Relaxed point defects in In2Al4O9 (P-3c1)

Each is one defect in a periodic cell, named by the atoms that it adds and removes. Nearby atoms may have rearranged, and its site needn't be the most stable one. Unless it was free, the lattice is the bulk crystal's, which may come from another functional.

One interstitial Sc atom (Al24In12O54Sc), relaxed in r2SCAN with the lattice free:
91
Lattice="0.0735 -1.1902 14.2255 7.5597 5.5433 -14.5617 0.0464 7.5679 13.4702" pbc="T T T"
O 6.77 5.882 -10.821
Al 7.575 7.317 -9.978
O 5.658 4.373 -8.504
Al 7.572 7.491 -7.363
O 6.471 6.275 -6.407
Al 5.039 6.293 -4.991
O 5.878 7.839 -4.299
O 3.266 3.417 -3.995
O 5.814 4.839 -3.985
Al 4.908 3.392 -3.316
In 7.517 4.92 -2.436
O 6.691 6.827 -2.046
O 6.904 9.406 -1.887
O 4.512 5.093 -1.453
Al 5 6.77 -1.067
Al 7.399 10.848 -0.889
Al 7.524 8.033 -0.767
Sc 2.539 2.24 -0.746
Al 5.184 3.774 -0.278
O 5.976 7.718 0.116
O 3.587 3.459 0.714
O 5.658 5.031 1.069
In 4.997 7.464 1.935
Al 5.223 4.48 2.717
O 7.175 7.311 2.669
O 6.677 10.246 2.921
O 3.957 5.687 2.96
O 4.459 2.982 3.271
O 1.703 4.685 3.264
O 1.562 1.559 3.61
Al 5.105 10.477 3.764
Al 2.572 6.073 4.201
In 2.561 3.187 4.607
In 5.094 7.673 4.633
O 5.979 9.452 5.341
O 3.419 4.954 5.54
O 3.158 7.519 5.478
O 6.179 6.096 5.569
O 3.634 1.636 5.697
O 0.639 3.2 5.672
O 0.838 0.606 6.003
Al 5.137 10.725 6.448
Al 5.084 4.808 6.486
Al 2.534 6.357 6.842
O 4.014 9.492 7.323
O 6.796 10.529 7.36
O 7.062 7.976 7.51
O 4.225 6.126 7.669
O 1.478 5.116 7.762
O 4.493 3.59 7.871
O 1.708 1.779 7.997
In 7.625 12.318 7.996
In 5.114 7.952 8.312
In 2.544 3.581 8.716
Al 0.033 5.098 9.215
Al 2.54 0.704 9.517
O 5.982 9.531 9.678
O 3.449 8.165 9.767
O 3.381 5.184 10.039
O 0.872 6.593 9.973
O 0.839 3.738 10.177
O 0.876 0.747 10.39
Al 2.614 6.819 10.641
Al 0.065 2.278 11.068
In 5.143 8.221 11.422
In 2.553 4.05 11.827
O 4.492 10.2 11.765
O 1.925 7.943 12.005
O 3.951 6.57 12.114
O 1.399 2.42 12.45
O 6.9 11.208 12.486
O 1.57 5.465 13.061
Al 2.6 6.945 13.554
O 3.588 8.469 13.872
O 5.932 9.927 14.321
O 0.997 1.274 14.625
O 3.67 5.765 14.585
O 1.49 7.307 14.995
O 0.491 3.902 15.061
Al 4.392 9.477 15.085
In 2.645 4.1 15.38
In 0.087 0.039 15.906
O 4.063 8.215 16.416
Al 2.356 7.641 16.509
Al 0.14 3.444 16.811
O 1.935 6.209 17.417
In 0.092 6.367 18.558
O 1.152 4.904 19.74
Al 2.596 8.027 20.286
Al 0.113 3.664 20.697
O 2.012 6.824 21.772
